Relaxed point defects in Ca3V2O8 (C2/m)

Each is one defect in a periodic cell, named by the atoms that it adds and removes. Nearby atoms may have rearranged, and its site needn't be the most stable one. Unless it was free, the lattice is the bulk crystal's, which may come from another functional.

One interstitial H atom (Ca12HO32V8, net moment 1 μB), relaxed in r2SCAN with the lattice free:
53
Lattice="-6.4317 0.0665 -6.3538 9.5992 5.4179 0.0392 9.5846 -5.4798 0.1332" pbc="T T T"
Ca 8.023 -2.409 -6.142
O -0.309 -0.696 -6.108
Ca 7.76 2.741 -6.134
O 4.541 -2.538 -6.022
O 9.347 0.274 -5.911
O 4.999 2.83 -5.873
V -3.197 0.044 -5.03
H 3.716 3.558 -4.982
V 1.505 -2.913 -4.873
V 6.222 -0.014 -4.869
V 1.552 2.77 -4.9
O 1.77 1.042 -4.804
O -2.026 1.264 -4.669
O 4.57 0.32 -4.506
O 4.811 -4.969 -4.373
O 9.52 -2.173 -4.292
O 2.491 -1.626 -4.302
O 6.738 -1.565 -4.336
O 11.642 0.976 -4.251
O 9.498 2.723 -4.253
O 3.15 3.579 -4.178
O 6.99 4.016 -4.233
O 7.145 1.233 -4.115
Ca -0.117 -0.131 -3.938
Ca 4.683 -2.656 -3.708
Ca 9.443 0.091 -3.578
Ca 5.155 2.535 -3.457
Ca 8.012 -2.868 -2.566
Ca 2.92 0.016 -2.596
Ca 12.887 -0.055 -2.503
O 5.12 -0.873 -2.2
Ca 8.116 2.894 -2.189
O 0.755 1.483 -2.11
O 10.852 -1.208 -1.96
O -1.635 0.067 -1.995
O 5.766 -3.734 -1.859
O 0.911 -1.281 -1.876
O 12.678 2.318 -1.867
O 14.982 -1.151 -1.778
O 7.931 -0.607 -1.806
O 3.359 2.31 -1.73
O 9.973 1.445 -1.547
O 6.208 1.61 -1.376
V 11.299 -2.73 -1.31
V 6.339 -0.127 -1.298
V 15.933 0.175 -1.222
V 11.148 2.662 -1.18
O 3.167 -0.288 -0.322
O 8.145 -3.041 -0.192
O 12.914 -0.034 -0.171
O 8.281 3.523 -0.066
Ca 9.478 -5.298 -0.042
Ca 9.542 -0.387 0.062

One O vacancy (Ca18O47V12), relaxed in r2SCAN:
77
Lattice="-9.8164 0 -0.3476 1.8676 8.2462 6.2982 -1.8676 8.2462 -6.2982" pbc="T T T"
O -5.384 8.356 -6.107
V -8.526 8.11 -5.193
O -7.921 6.527 -4.82
O -2.976 7.338 -4.667
O -10.187 8.388 -4.708
O -5.185 10.721 -4.492
O -7.642 9.365 -4.43
Ca -9.819 5.204 -3.991
Ca -9.721 10.811 -3.991
Ca -4.966 8.436 -3.855
Ca -6.822 5.745 -2.817
Ca -6.737 11.234 -2.799
Ca -1.848 7.893 -2.58
O -9.067 7.154 -2.381
O -9.001 12.617 -2.374
O -4.122 6.564 -2.234
O -4.199 12.066 -2.22
O -6.459 2.69 -2.07
O -6.504 8.174 -2.084
O -6.481 13.692 -2.071
O -8.722 4.481 -1.976
O -1.597 11.122 -1.985
O -1.58 5.569 -1.865
O -3.752 9.232 -1.92
O -8.739 9.989 -1.943
O -3.799 3.727 -1.793
V -8.123 2.897 -1.595
V -8.167 8.396 -1.603
V -8.145 13.889 -1.608
V -3.244 10.839 -1.498
V -3.253 5.329 -1.421
O -6.388 5.698 -0.571
O -6.413 11.213 -0.543
Ca -9.777 0.473 -0.403
O -1.386 2.41 -0.355
O -1.462 8.084 -0.355
O -1.461 13.605 -0.384
Ca -9.794 5.987 -0.312
Ca -4.903 2.211 -0.157
Ca -4.889 7.759 -0.191
Ca -4.907 13.255 -0.185
O -8.324 8.044 0.044
Ca -0.002 11.524 0.014
O -8.347 13.587 0.05
O -8.305 2.573 0.057
O -3.484 5.717 0.209
O -3.414 11.143 0.166
V -6.539 5.366 1.083
V -6.564 10.861 1.104
V -1.77 3.009 1.191
V -1.64 8.432 1.293
V -1.656 13.964 1.26
O -5.981 9.269 1.437
O -5.913 3.796 1.464
O -1.102 4.559 1.648
O -8.2 5.553 1.575
O -8.223 11.097 1.6
O -3.301 8.159 1.746
O -1.091 10.04 1.652
O -3.323 13.709 1.711
O -5.674 6.633 1.852
O -5.654 12.103 1.87
O -0.768 12.725 2.049
O -0.705 7.223 2.066
Ca -7.936 7.985 2.288
Ca -3.013 11.29 2.447
Ca -3.048 5.787 2.454
Ca -4.926 8.519 3.477
Ca -0.021 5.246 3.634
Ca -0.004 10.712 3.719
O -7.104 9.871 3.91
O -2.28 9.316 4.078
O -6.879 7.213 4.282
O 0.284 8.316 4.407
O -1.946 6.474 4.455
V -1.386 8.068 4.846
O -4.623 8.431 5.749

Na in place of one Ca atom (Ca17NaO48V12, charge +1), loosely relaxed in r2SCAN:
78
Lattice="-9.8164 0 -0.3476 1.8676 8.2462 6.2982 -1.8676 8.2462 -6.2982" pbc="T T T"
V -8.499 8.234 -5.165
O -3.072 7.228 -4.937
O -7.617 6.8 -4.765
O -7.862 9.738 -4.609
O -10.066 8.116 -4.421
O -2.538 9.878 -4.402
Ca -4.751 8.487 -3.997
Ca -9.829 5.664 -3.921
Ca -10.02 10.648 -3.891
Ca -6.662 5.727 -2.854
Ca -6.835 10.919 -2.789
Na -2.021 7.987 -2.363
O -6.58 8.338 -2.373
O -8.877 4.213 -2.183
O -4.284 6.539 -2.177
O -4.583 12.099 -2.227
O -8.728 12.401 -2.245
O -3.791 3.636 -2.134
O -1.855 11.274 -2.084
O -6.419 2.71 -2.003
O -8.92 6.864 -1.987
O -3.969 9.326 -1.909
O -9 9.738 -1.873
O -1.64 5.536 -1.788
V -8.094 2.805 -1.57
V -3.33 5.232 -1.559
V -3.472 10.949 -1.558
V -8.128 13.872 -1.584
V -8.113 8.304 -1.532
O -6.444 5.542 -0.562
O -6.534 11.105 -0.527
Ca -9.791 5.35 -0.355
O -1.286 3.052 -0.345
Ca -5.201 7.999 -0.347
O -1.216 13.241 -0.319
Ca -9.521 0.289 -0.215
Ca -9.468 11.451 -0.196
Ca -4.976 13.388 -0.189
O -3.973 0.604 -0.147
Ca -4.873 2.845 -0.079
O -8.286 2.774 0.115
O -3.623 5.067 0.087
O -1.958 7.739 0.052
O -7.682 8.231 0.101
O -3.576 11.26 0.091
O -8.094 13.606 0.092
O -3.111 7.652 0.961
V -6.527 5.478 1.133
V -6.432 10.892 1.147
V -1.501 13.776 1.25
V -1.579 2.958 1.306
O -8.181 5.391 1.61
O -5.397 9.579 1.588
O -1.098 10.037 1.551
O -3.236 2.577 1.692
O -5.556 4.177 1.727
V -1.556 8.427 1.715
O -8.078 10.675 1.684
O -3.147 13.45 1.735
O -5.78 6.912 1.752
O -5.72 12.319 1.792
O -1.151 4.551 1.885
O -0.332 12.83 2.105
O -0.324 7.401 2.204
Ca -3.414 5.322 2.309
Ca -3.307 11.146 2.322
Ca -7.964 8.242 2.367
O -2.584 8.641 3.305
Ca -4.975 8.309 3.557
Ca 0.272 11.123 3.739
Ca 0.189 5.339 3.775
O -6.982 9.645 4.071
O -4.623 5.955 4.207
O -7.297 6.939 4.26
O 0.072 8.818 4.454
V -1.495 8.191 4.739
O -1.55 6.497 4.846
O -5.15 8.334 5.79

Na in place of one Ca atom (Ca17NaO48V12, charge +3), loosely relaxed in r2SCAN:
78
Lattice="-9.8164 0 -0.3476 1.8676 8.2462 6.2982 -1.8676 8.2462 -6.2982" pbc="T T T"
O -5.361 7.618 -5.88
V -8.431 8.253 -5.181
O -3.228 9.346 -5.021
O -7.428 9.583 -4.714
O -7.955 6.699 -4.611
O -10.054 8.523 -4.637
O -2.482 6.582 -4.177
Ca -10.025 5.528 -3.998
Ca -9.782 10.822 -3.916
Ca -4.637 8.119 -3.656
O -2.252 11.521 -3.409
O -4.61 5.036 -3.085
Ca -6.922 5.572 -2.885
Ca -6.621 11.022 -2.889
Na -1.496 7.965 -2.395
O -4.505 10.012 -2.334
O -6.608 13.406 -2.332
O -8.795 4.169 -2.223
O -6.514 7.896 -2.234
O -8.609 9.771 -2.207
O -1.883 5.008 -2.093
O -9.197 6.942 -2.096
O -9.339 12.436 -2.136
Ca -1.484 2.727 -2.028
V -3.493 5.553 -1.803
V -8.215 13.696 -1.725
V -8.155 2.703 -1.577
O -3.62 7.265 -1.6
V -8.124 8.228 -1.649
O -1.582 10.151 -1.417
V -3.354 10.918 -1.438
O -3.594 12.607 -1.374
O -6.865 5.424 -0.587
O -1.205 9.115 -0.457
O -6.681 10.941 -0.495
O -3.979 4.809 -0.368
Ca -9.448 5.459 -0.313
Ca -5.236 8.536 -0.274
Ca -5.371 13.851 -0.331
O -1.055 14.244 -0.334
Ca -5.256 2.826 -0.186
Ca -9.368 10.897 -0.214
Ca -9.559 16.247 -0.218
O -8.009 8.344 0.036
O -8.039 13.775 -0.034
O -7.925 2.854 0.083
O -3.747 10.392 0.098
O -0.971 3.564 0.152
V -6.596 5.575 1.07
O -3.361 14.545 1.052
O -1.295 6.746 1.241
V -1.51 8.45 1.248
V -6.522 11.066 1.191
V -1.582 13.782 1.173
O -1.308 12.095 1.251
O -5.429 6.838 1.411
V -1.47 2.785 1.565
O -5.356 12.298 1.566
O -5.976 4.1 1.687
O -8.199 5.884 1.71
O -3.08 3.333 1.846
Ca -3.421 5.595 1.808
O -6.003 9.536 1.79
O -8.126 11.387 1.788
O -3.02 8.752 1.93
O -0.339 9.313 2.12
Ca -3.303 11.141 2.225
Ca -8.026 8.265 2.355
Ca -4.811 8.241 3.457
Ca 0.213 5.363 3.867
O -6.838 7.001 4.01
O -2.626 7.163 4.117
O -4.673 10.665 4.094
O 0.043 7.767 4.301
O -7.441 9.688 4.369
V -1.484 8.123 4.918
O -1.728 9.817 4.863
O -4.745 8.132 5.728

One interstitial H atom (Ca18HO48V12, charge +1), loosely relaxed in r2SCAN:
79
Lattice="-9.8164 0 -0.3476 1.8676 8.2462 6.2982 -1.8676 8.2462 -6.2982" pbc="T T T"
O -5.483 8.258 -6.181
V -8.458 8.269 -5.158
O -7.546 6.893 -4.665
O -3.041 7.118 -4.678
O -10.094 7.926 -4.685
O -5.04 10.55 -4.604
O -7.883 9.734 -4.434
O -2.333 9.799 -4.383
Ca -9.672 5.583 -4.075
Ca -5.121 8.166 -3.959
Ca -9.962 10.951 -3.92
Ca -2.127 8.08 -2.773
Ca -6.621 10.999 -2.823
Ca -6.855 5.367 -2.678
O -8.705 12.218 -2.295
O -6.49 2.988 -2.178
O -1.622 5.557 -2.215
O -6.581 8.5 -2.232
O -8.967 4.114 -2.111
O -4.589 12.171 -2.116
O -8.759 6.73 -2.025
O -4.083 6.803 -2.009
O -1.812 11.405 -1.975
O -3.918 9.453 -1.894
O -3.845 3.886 -1.82
O -9.339 9.484 -1.845
V -8.097 2.725 -1.584
V -8.28 13.748 -1.611
V -3.182 5.442 -1.458
V -8.129 8.24 -1.517
V -3.428 11.051 -1.46
H -0.593 8.806 -0.928
O -1.403 8.195 -0.575
O -6.227 5.744 -0.526
O -6.837 10.913 -0.547
O -1.283 2.801 -0.369
O -2.124 13.771 -0.421
Ca -5.038 2.473 -0.179
Ca -5.184 8.089 -0.242
Ca -9.419 11.228 -0.195
Ca -0.271 5.384 -0.088
Ca -4.694 13.676 -0.148
Ca -0.021 0.154 -0.025
O -8.013 2.677 0.091
O -7.811 8.186 0.127
O -8.474 13.484 0.062
O -2.804 5.586 0.181
O -3.573 11.291 0.21
V -6.401 5.458 1.144
V -6.538 10.942 1.118
V -1.533 8.225 1.209
V -1.791 13.786 1.224
V -1.544 2.752 1.309
O -5.248 4.239 1.589
O -8.027 5.086 1.606
O -5.541 9.631 1.605
O -5.92 12.482 1.587
O -3.14 7.927 1.701
O -1.021 9.769 1.693
O -0.421 7.066 1.788
O -8.138 10.755 1.804
O -0.912 12.402 1.754
O -1.089 4.308 1.903
O -5.871 6.938 1.86
O -3.34 13.655 1.976
Ca -3.208 5.507 2.433
Ca -7.912 8.262 2.385
Ca -2.989 11.121 2.39
Ca -4.712 8.307 3.503
Ca 0.111 5.504 3.625
Ca -0.005 10.979 3.718
O -2.018 6.694 4.144
O -6.832 9.441 4.142
O -2.485 9.472 4.097
O -7.579 6.693 4.214
O -4.791 5.947 4.305
O 0.161 8.595 4.359
V -1.495 8.223 4.748
O -4.593 8.53 5.777

One interstitial H atom (Ca18HO48V12, charge -1), loosely relaxed in r2SCAN:
79
Lattice="-9.8164 0 -0.3476 1.8676 8.2462 6.2982 -1.8676 8.2462 -6.2982" pbc="T T T"
O -5.159 8.532 -6.11
V -8.463 8.302 -5.451
O -10.115 8.679 -5.057
O -2.759 7 -4.701
O -5.249 5.8 -4.521
O -7.487 9.364 -4.479
O -2.941 9.65 -4.371
Ca -9.544 5.273 -4.076
Ca -4.946 8.183 -3.888
Ca -9.615 10.848 -3.936
O -9.404 7.367 -2.849
Ca -1.802 8.163 -2.843
Ca -6.422 5.419 -2.49
Ca -6.443 10.906 -2.534
O -9.41 12.665 -2.351
O -6.656 7.869 -2.234
O -1.574 5.313 -2.112
O -3.952 6.864 -2.098
O -3.95 12.277 -2.079
O -1.626 10.599 -2.046
O -8.695 4.661 -1.92
V -8.315 8.248 -1.867
O -4.316 9.552 -1.941
O -8.586 9.969 -1.913
O -6.636 13.17 -1.883
O -6.43 3.157 -1.774
O -4.01 4.066 -1.79
V -3.249 10.837 -1.469
V -8.27 13.628 -1.466
V -8.12 3.087 -1.407
V -3.153 5.495 -1.411
O -1.738 8.048 -0.519
O -1.51 2.684 -0.418
O -1.752 13.486 -0.42
O -6.077 5.94 -0.312
O -8.678 7.68 -0.321
O -6.075 10.898 -0.271
Ca -4.972 8.039 -0.172
Ca -0.137 0.402 -0.098
Ca -4.819 2.471 -0.105
Ca -0.276 11.328 -0.078
Ca -4.904 13.276 -0.092
Ca -0.273 5.764 -0.048
O -8.596 13.137 0.124
O -8.403 3.022 0.237
O -3.16 11.047 0.21
O -2.941 5.655 0.261
O -6.208 14.883 0.989
V -1.757 8.324 1.15
V -1.746 13.801 1.237
V -1.648 2.882 1.271
V -6.365 5.535 1.318
O -6.429 8.875 1.433
V -6.4 10.721 1.386
O -5.988 3.872 1.561
O -0.745 9.674 1.564
O -3.361 8.557 1.737
O -3.306 3.04 1.765
O -0.807 4.291 1.795
O -7.973 6.019 1.761
Ca -8.557 8.372 1.825
O -8.093 10.982 1.818
O -0.977 6.986 1.919
O -5.691 12.318 1.913
O -1.152 12.346 1.948
O -5.168 6.449 2.144
H -5.099 10.285 2.339
Ca -3.092 10.937 2.505
Ca -3.076 5.5 2.574
Ca -5.278 8.376 3.424
Ca 0.133 5.545 3.631
Ca -0.069 11.13 3.655
O -1.981 9.659 4.105
O -6.984 9.935 4.182
O 0.271 8.013 4.331
O -2.249 6.757 4.457
O -6.739 7.056 4.681
V -1.397 8.201 4.826
O -4.386 8.83 5.568

One interstitial H atom (Ca18HO48V12, charge -3, atomic moments summing to 1.8 μB), loosely relaxed in r2SCAN:
79
Lattice="-9.8164 0 -0.3476 1.8676 8.2462 6.2982 -1.8676 8.2462 -6.2982" pbc="T T T"
O -5.212 8.277 -5.975
V -8.371 8.27 -5.29
O -7.477 6.913 -4.767
O -10.024 8.293 -4.738
O -2.697 9.54 -4.692
O -7.625 9.684 -4.645
O -2.927 6.968 -4.303
O -5.033 11.002 -4.161
Ca -9.746 10.884 -4.071
Ca -9.949 5.156 -4.026
Ca -4.812 8.42 -3.72
Ca -6.837 5.431 -2.936
Ca -6.876 11.001 -2.785
Ca -1.777 8.395 -2.605
O -1.66 10.964 -2.387
O -8.786 6.775 -2.323
O -9.102 9.584 -2.175
O -9.168 12.423 -2.169
O -6.53 8.499 -2.102
O -6.558 13.475 -2.112
O -4.047 4.031 -2.032
O -9.08 4.171 -1.954
O -1.693 5.609 -1.938
O -4.272 6.801 -1.914
O -3.779 9.391 -1.879
O -3.785 12.54 -1.869
V -8.199 2.745 -1.61
V -8.183 8.233 -1.639
V -8.207 13.748 -1.634
V -3.336 5.471 -1.376
V -3.099 10.961 -1.258
O -6.455 5.302 -0.672
O -7.256 11.035 -0.596
Ca -5.268 2.76 -0.364
O -1.982 2.772 -0.4
O -1.363 7.968 -0.375
O -1.397 14.024 -0.379
Ca -4.924 8.326 -0.164
Ca -9.639 10.959 -0.209
Ca -4.925 13.615 -0.163
O -7.771 2.756 0.019
Ca -0.077 5.776 -0.015
O -8.314 8.046 0.041
O -8.331 13.993 0.045
Ca -0.073 16.21 -0.019
H -4.761 10.938 0.085
O -2.195 10.993 0.226
O -3.311 5.443 0.317
V -6.534 5.454 1.021
V -6.559 10.956 0.978
V -1.667 2.749 1.244
V -1.61 8.218 1.29
V -1.602 13.753 1.284
O -8.185 5.585 1.544
O -5.583 6.775 1.539
O -0.803 4.186 1.623
O -6.009 12.566 1.645
O -5.847 4.014 1.678
O -3.277 8.547 1.68
O -6.018 9.37 1.659
O -3.261 13.418 1.687
O -0.635 9.5 1.887
O -8.202 10.964 1.901
O -0.609 12.48 1.872
O -1.055 6.762 2.007
Ca -8.074 8.463 2.287
Ca -3.046 10.987 2.286
Ca -2.918 5.322 2.593
Ca -4.941 8.27 3.364
Ca 0.148 5.16 3.692
Ca -0.142 10.928 3.714
O -4.784 10.997 3.862
O -6.926 6.962 3.968
O -2.225 9.683 4.282
O -2.412 6.911 4.386
O 0.162 8.235 4.388
O -7.206 9.562 4.353
V -1.492 8.252 4.931
O -4.589 8.42 5.616

One interstitial H atom (Ca18HO48V12, charge -2, atomic moments summing to 0.9 μB), loosely relaxed in r2SCAN:
79
Lattice="-9.8164 0 -0.3476 1.8676 8.2462 6.2982 -1.8676 8.2462 -6.2982" pbc="T T T"
O -5.177 8.254 -5.971
V -8.378 8.254 -5.293
O -7.471 6.912 -4.76
O -10.035 8.254 -4.749
O -7.646 9.679 -4.656
O -2.67 9.552 -4.601
O -2.948 6.959 -4.322
Ca -9.735 10.873 -4.11
O -5.014 10.995 -4.135
Ca -9.958 5.123 -4.042
Ca -4.815 8.436 -3.728
Ca -6.875 5.426 -2.939
Ca -6.909 11.009 -2.791
Ca -1.754 8.157 -2.606
O -1.648 11.085 -2.387
O -8.812 6.81 -2.331
O -9.128 9.604 -2.187
O -9.151 12.408 -2.198
O -6.528 8.527 -2.108
O -6.553 13.465 -2.12
O -4.042 4.048 -2.015
O -9.075 4.189 -1.957
O -1.689 5.645 -1.952
O -4.208 6.872 -1.891
O -3.689 9.457 -1.822
O -3.784 12.475 -1.793
V -8.19 8.262 -1.655
V -8.207 13.737 -1.65
V -8.22 2.744 -1.629
V -3.329 5.491 -1.37
V -2.996 10.985 -1.358
O -6.439 5.333 -0.686
O -7.255 11.022 -0.609
Ca -5.304 2.744 -0.389
O -1.906 2.755 -0.37
O -1.371 7.979 -0.37
O -1.401 13.98 -0.384
Ca -9.587 10.976 -0.179
Ca -4.95 8.368 -0.127
Ca -4.991 13.6 -0.128
O -7.791 2.756 0.001
Ca -0.068 5.789 -0.01
O -8.329 8.076 0.017
O -8.334 13.948 0.028
Ca -0.087 16.215 -0.014
H -4.767 10.902 0.149
O -2.212 10.985 0.161
O -3.273 5.446 0.317
V -6.514 5.472 1.006
V -6.558 10.945 0.977
V -1.639 2.753 1.281
V -1.623 8.229 1.289
V -1.628 13.734 1.278
O -8.167 5.649 1.529
O -5.534 6.764 1.538
O -5.856 4.012 1.647
O -0.804 4.204 1.686
O -3.284 8.565 1.681
O -6.057 9.341 1.682
O -6.032 12.57 1.664
O -3.282 13.395 1.68
O -0.668 9.522 1.878
O -8.224 10.968 1.891
O -0.652 12.457 1.877
O -1.06 6.778 2.01
Ca -8.085 8.462 2.272
Ca -3.065 10.983 2.268
Ca -2.945 5.323 2.574
Ca -4.97 8.285 3.368
Ca 0.154 5.37 3.664
Ca -0.143 10.917 3.728
O -4.797 10.976 3.858
O -6.942 6.951 3.97
O -7.236 9.566 4.35
O -2.21 9.656 4.294
O -2.366 6.84 4.405
O 0.164 8.162 4.377
V -1.485 8.215 4.936
O -4.583 8.392 5.614
